Relaxed surfaces of PdPt4S5 (P42/m)

Miller indices refer to the conventional cell with roughly a = 7.8 Å, c = 6.1 Å. A slab's termination, or an adsorbate's site, needn't be the most stable one. Unless it was free, the lattice is the bulk crystal's, which may come from another functional.

A (121) slab (8 Pd, 32 Pt and 40 S atoms), relaxed in r2SCAN:
80
Lattice="9.9297 0 0 -2.3695 12.4117 0 0 0 24.9162" pbc="T T F"
S 1.542 1.536 7.226
S 9.027 4.024 7.234
S 6.56 6.514 7.242
S 4.121 9.003 7.238
S 1.646 11.452 7.234
Pt 0.063 0.053 8.017
Pt 7.536 2.539 8.007
Pt 5.068 5.029 8.015
Pt 8.715 6.178 8.045
Pd 2.613 7.502 7.967
Pt 0.14 9.997 8.027
Pd 3.693 1.198 8.073
Pt 1.238 3.684 8.057
Pt 6.251 8.66 8.074
Pt 3.793 11.136 8.071
S 5.937 0.957 8.682
S 3.468 3.443 8.685
S 1.004 5.91 8.664
S -1.453 8.4 8.694
S 6.016 10.885 8.673
S 0.392 0.39 10.191
S 7.852 2.849 10.184
S 5.375 5.343 10.194
S 2.943 7.835 10.179
S 0.469 10.302 10.207
Pt 2.583 0.1 10.835
Pt 0.132 2.592 10.808
Pd 7.604 5.077 10.808
Pt 5.137 7.547 10.835
Pt 2.675 10.033 10.835
Pt 6.305 1.322 10.949
Pt 1.389 6.296 10.927
Pd 6.388 11.255 10.942
Pt 3.837 3.81 10.951
Pt -1.079 8.766 10.963
S 2.274 2.256 11.652
S -0.167 4.749 11.653
S 7.285 7.226 11.686
S 4.823 9.697 11.665
S 2.369 12.188 11.667
S 6.602 1.622 13.249
S 1.685 6.584 13.23
S 4.148 4.113 13.252
S -0.792 9.06 13.263
S 6.696 11.553 13.264
Pt 5.035 0.076 13.967
Pd 2.582 2.555 13.975
Pt 0.12 5.044 13.953
Pt 7.582 7.513 13.989
Pt 5.134 10 13.965
Pt 8.757 1.298 14.081
Pt 6.296 3.776 14.081
Pt 3.834 6.262 14.082
Pd 1.367 8.732 14.108
Pt -1.091 11.218 14.108
S 1.019 1.008 14.725
S 8.502 3.507 14.709
S 6.028 5.975 14.738
S 3.596 8.466 14.722
S 1.118 10.961 14.732
S 5.404 0.441 16.234
S 2.955 2.924 16.243
S 0.494 5.409 16.223
S 5.502 10.366 16.232
S 7.966 7.899 16.252
Pd 7.647 0.2 16.844
Pt 5.178 2.673 16.845
Pt 2.72 5.149 16.842
Pt 1.348 1.345 16.899
Pt 8.83 3.813 16.889
Pd 6.357 6.307 16.95
Pt 0.256 7.632 16.871
Pt 3.903 8.781 16.901
Pt 7.733 10.125 16.859
Pt 1.435 11.271 16.909
S 7.325 2.358 17.683
S 4.85 4.806 17.678
S 2.41 7.296 17.674
S -0.056 9.785 17.683
S 7.428 12.274 17.69

A (312) slab (12 Pd, 48 Pt and 60 S atoms), relaxed in r2SCAN:
120
Lattice="12.6358 0 0 5.9411 15.394 0 0 0 23.9168" pbc="T T F"
S 4.095 1.28 7.187
S 8.626 2.721 7.187
S 12.859 4.388 7.187
S 4.72 5.819 7.189
S 8.991 7.455 7.209
S 13.5 8.896 7.214
S 5.114 10.519 7.204
S 9.612 11.97 7.203
S 13.906 13.608 7.195
S 18.393 15.066 7.185
Pt 4.53 3.493 7.447
Pt 8.443 0.409 7.487
Pt 1.87 0.574 7.453
Pt 10.647 3.69 7.5
Pt 13.344 6.575 7.507
Pt 6.764 6.769 7.48
Pt 9.467 9.658 7.497
Pt 15.533 9.87 7.506
Pd 5.634 12.721 7.468
Pd 11.649 12.967 7.473
Pt 4.823 0.028 9.019
Pt 11.048 0.085 9.002
Pd 13.594 3.099 8.999
Pd 7.198 3.157 8.991
Pt 3.32 6.25 9.005
Pt 9.734 6.167 9.01
Pt 5.868 9.25 9
Pt 12.077 9.32 9.013
Pt 14.624 12.325 9.005
Pt 8.232 12.418 9.022
S 6.98 0.86 9.101
S 11.408 2.362 9.113
S 3.124 3.967 9.094
S 7.553 5.46 9.087
S 11.875 7.034 9.11
S 3.691 8.531 9.093
S 8.004 10.136 9.098
S 12.435 11.606 9.096
S 16.771 13.183 9.097
S 8.582 14.707 9.111
S 9.883 0.52 10.986
S 1.637 2.063 11.015
Pt 10.216 2.813 11.039
Pt 3.805 2.901 11.032
S 6.016 3.589 10.995
S 10.416 5.126 11.001
Pt 6.352 5.886 11.019
Pt 12.578 5.969 11.039
S 14.788 6.666 11.006
S 6.539 8.195 10.991
Pd 15.134 8.974 11.049
Pd 8.706 9.063 11.048
S 10.923 9.766 11.001
S 15.315 11.296 10.996
Pt 4.842 12.126 11.037
Pt 11.251 12.056 11.036
S 7.052 12.846 11.004
S 11.457 14.366 10.989
Pt 7.387 15.147 11.044
Pt 13.617 15.197 11.032
S 0.156 0.212 12.926
S 4.543 1.741 12.911
Pt 6.753 2.438 12.878
Pt 12.978 2.52 12.898
S 8.915 3.281 12.916
S 13.315 4.817 12.922
Pt 2.889 5.506 12.885
Pt 9.115 5.593 12.877
S 5.058 6.344 12.901
S 9.448 7.887 12.931
Pt 11.654 8.604 12.885
Pt 5.249 8.654 12.872
S 13.815 9.435 12.928
S 5.584 10.954 12.913
Pt 7.793 11.674 12.88
Pt 14.021 11.745 12.881
S 9.957 12.505 12.921
S 14.349 14.034 12.916
Pd 16.566 14.738 12.869
Pd 10.138 14.827 12.868
S 7.455 1.373 14.807
S 11.778 2.946 14.83
S 3.571 4.44 14.823
S 7.923 6.045 14.804
S 12.351 7.547 14.816
S 4.054 9.094 14.806
S 8.501 10.618 14.82
S 12.837 12.195 14.821
S 17.268 13.664 14.819
S 8.944 15.269 14.824
Pt 3.374 2.157 14.912
Pt 9.597 2.239 14.907
Pd 5.736 5.308 14.918
Pd 12.132 5.25 14.926
Pt 8.283 8.322 14.915
Pt 14.507 8.379 14.898
Pt 4.404 11.383 14.895
Pt 10.648 11.475 14.912
Pt 13.195 14.48 14.904
Pt 6.768 14.55 14.917
Pt 12.567 1.638 16.437
Pt 5.986 1.832 16.41
Pt 8.684 4.717 16.417
Pt 10.888 7.998 16.43
Pd 13.623 10.834 16.443
Pd 7.002 11.079 16.449
Pt 9.739 13.931 16.41
Pt 15.805 14.143 16.42
Pt 2.165 4.914 16.47
Pt 4.825 7.833 16.464
S 10.34 0.952 16.708
S 1.975 2.588 16.728
S 6.471 4.019 16.73
S 10.704 5.686 16.73
S 15.236 7.127 16.729
S 6.878 8.735 16.732
S 11.365 10.193 16.722
S 15.659 11.831 16.714
S 7.522 13.281 16.713
S 11.771 14.904 16.703

A (111) slab (12 Pd, 48 Pt and 60 S atoms), relaxed in r2SCAN:
120
Lattice="9.9297 0 0 2.3695 18.3642 0 0 0 26.5898" pbc="T T F"
S 2.865 15.526 7.412
S 6.62 6.266 7.518
Pt 5.116 15.34 7.642
S 7.467 15.391 7.725
S 0.847 4.472 7.877
Pt 8.569 5.157 7.885
Pd 1.569 2.349 8.074
S 11.489 12.28 8.217
Pt 2.457 17.648 8.229
S 5.307 3.201 8.265
Pt 6.313 8.443 8.332
Pt 7.433 2.524 8.509
Pt 3.592 11.344 8.544
S 5.837 10.648 8.592
S 9.524 1.478 8.67
S 3.861 0.047 8.855
Pt 4.98 5.391 8.926
Pt 11.243 14.508 8.872
S 10.179 9.224 8.972
Pd 8.217 17.227 9.144
Pd 2.405 8.567 9.233
S 10.633 16.686 9.305
S 4.561 7.607 9.415
Pt 9.883 11.407 9.643
Pt 3.785 2.219 9.723
S 5.196 15.275 9.824
S 8.978 6.007 9.907
Pt 7.382 14.608 9.964
Pt 1.165 5.143 10.093
S 9.527 13.654 10.178
S 3.379 4.439 10.321
Pt 8.593 8.262 10.369
Pt 4.738 17.459 10.373
S 3.933 12.003 10.63
S 7.683 2.864 10.713
Pt 6.067 11.204 10.84
Pt 9.817 2.072 10.898
S 2.083 1.279 11.047
S 8.259 10.459 11.017
Pd 3.491 14.258 11.08
Pd 7.331 5.094 11.271
S 8.724 18.068 11.299
S 2.658 8.89 11.476
Pt 10.899 17.272 11.528
Pt 4.816 8.089 11.665
S 3.15 16.47 11.77
S 7.009 7.333 11.863
Pt 6.04 1.904 11.992
Pt 2.311 11.107 12.003
S 1.457 5.716 12.336
S 7.564 14.803 12.264
Pt 9.752 14.072 12.455
Pt 3.648 4.941 12.568
S 2.002 13.322 12.639
S 5.801 4.113 12.773
Pt 7.215 17.056 12.791
Pt 1.076 7.949 12.857
S 6.339 11.679 13.116
S 10.137 2.581 13.157
Pd 2.37 1.738 13.295
Pd 8.519 10.92 13.295
S 4.531 0.895 13.433
S 10.7 10.161 13.474
Pt 6.033 13.892 13.732
Pt 9.824 4.785 13.799
S 11.238 17.727 13.816
S 5.106 8.518 13.951
Pt 3.46 16.899 14.022
Pt 7.286 7.769 14.135
S 9.474 7.038 14.326
S 5.652 16.125 14.254
Pt 8.628 1.573 14.597
Pt 4.798 10.734 14.587
S 10.029 14.508 14.726
S 3.959 5.371 14.82
Pt 2.292 13.752 14.925
Pt 6.139 4.569 15.062
S 4.451 12.95 15.113
S 8.314 3.773 15.291
Pd 9.708 16.747 15.319
S 2.656 2.197 15.543
Pd 3.618 7.583 15.509
S 8.779 11.382 15.573
Pt 4.852 1.404 15.692
Pt 10.971 10.637 15.749
S 6.986 0.612 15.877
S 3.175 9.838 15.959
Pt 2.371 4.382 16.217
Pt 8.446 13.578 16.221
S 3.73 17.402 16.269
S 7.511 8.187 16.412
Pt 5.944 16.698 16.497
Pt 9.656 7.232 16.626
S 8.06 15.833 16.682
S 1.912 6.566 16.766
Pt 0.954 1.257 16.867
Pt 7.156 10.434 16.946
S 2.547 14.234 17.175
S 6.405 5.155 17.285
Pd 8.822 4.614 17.446
Pd 4.704 13.273 17.357
S 6.859 12.616 17.618
S 0.878 3.43 17.735
Pt 5.795 7.333 17.718
Pt 2.129 16.45 17.664
S 5.145 1.998 17.92
Pt 3.516 10.496 18.046
S 11.201 11.192 17.997
Pt 7.235 0.953 18.081
S 9.362 0.275 18.325
Pt 10.725 13.397 18.258
Pt 4.652 4.193 18.361
S 5.55 9.56 18.372
Pd 3.17 1.127 18.516
Pt 8.469 16.684 18.705
S 6.261 17.368 18.713
S 9.571 6.45 18.864
Pt 1.992 6.501 18.948
S 10.418 15.575 19.072
S 4.244 6.314 19.177

A (122) slab (10 Pd, 40 Pt and 50 S atoms), relaxed in r2SCAN with the first 40 atoms held:
100
Lattice="9.9297 0 0 -3.7801 16.3555 0 0 0 24.66" pbc="T T F"
Pd 9.224 2.132 10.606
Pt 0.521 5.402 10.604
Pt 1.754 8.675 10.606
Pt 2.985 11.944 10.607
Pt 4.218 15.217 10.609
S 0.195 7.392 11.747
S 7.658 0.847 11.766
Pt 5.488 1.669 11.758
S 3.315 2.487 11.758
S 8.89 4.131 11.764
Pt 6.72 4.945 11.757
S 4.544 5.76 11.769
Pt 7.949 8.207 11.759
S 5.779 9.021 11.752
S 1.425 10.665 11.758
Pt -0.749 11.484 11.759
S 7.011 12.305 11.75
S 2.665 13.934 11.756
Pd 0.479 14.754 11.758
S -1.706 15.574 11.761
Pt 1.754 1.208 12.909
Pt 2.985 4.477 12.911
Pt 4.218 7.75 12.913
Pd 5.444 11.02 12.91
Pt -3.259 14.291 12.907
Pt 7.949 0.74 14.063
S 5.779 1.554 14.056
S 1.425 3.198 14.062
Pt -0.749 4.017 14.062
S 7.011 4.838 14.054
S 2.665 6.467 14.059
Pd 0.479 7.287 14.062
S -1.706 8.107 14.064
S 3.878 9.736 14.07
Pt 1.708 10.557 14.061
S -0.466 11.376 14.062
S 5.11 13.02 14.068
Pt 2.94 13.834 14.061
S 0.764 14.649 14.073
S -3.585 16.28 14.051
S 7.182 1.013 7.203
S 3.003 3.394 7.184
S 8.439 4.332 7.195
S 3.768 5.425 7.153
S -0.292 7.582 7.196
S 5.113 9.02 7.187
S 0.964 10.843 7.186
S 6.709 13.114 7.17
S 2.185 14.139 7.219
S -2.5 15.157 7.178
Pt 0.705 3.858 7.326
Pt 1.727 6.597 7.332
Pt 3.003 9.887 7.324
Pd 4.38 13.604 7.287
Pt 5.394 16.325 7.323
Pt 6.926 3.006 8.379
Pt 8.081 6.308 8.369
Pd -0.597 9.575 8.38
Pt 0.696 12.815 8.406
Pt 1.818 16.122 8.366
S 5.254 1.81 9.443
S 6.483 5.01 9.441
S 0.218 14.822 9.441
S 9.599 0.083 9.502
Pt 3.119 2.783 9.459
S 0.924 3.427 9.495
Pd 4.233 5.734 9.454
S 2.116 6.656 9.529
S 7.674 8.313 9.455
Pt 5.476 9.103 9.456
S 3.347 9.931 9.505
S -0.993 11.624 9.455
Pt 6.789 12.571 9.459
S 4.586 13.227 9.51
Pt -2.032 15.488 9.462
Pt 4.143 0.303 15.176
Pd 5.486 3.524 15.239
Pt -0.819 13.38 15.205
Pt 6.752 6.794 15.283
Pt -1.933 10.065 15.287
Pt 1.832 3.233 16.242
Pt 4.296 9.701 16.246
Pd 1.744 12.885 16.243
Pd -3.386 16.27 16.249
Pt 8.452 2.003 16.322
Pt 3.166 6.245 16.263
Pt 0.391 8.847 16.338
Pt 5.53 12.633 16.255
Pt 3.747 15.599 16.333
S 3.861 2.277 16.377
S -0.408 4.035 16.414
Pt -0.625 6.355 16.419
S 2.029 10.527 16.401
S -1.213 15.401 16.359
S 5.273 5.469 16.487
S 6.384 8.811 16.466
S -2.234 12.036 16.454
S 1.302 7.05 17.238
S 3.652 13.511 17.159
S 8.575 0.464 17.897
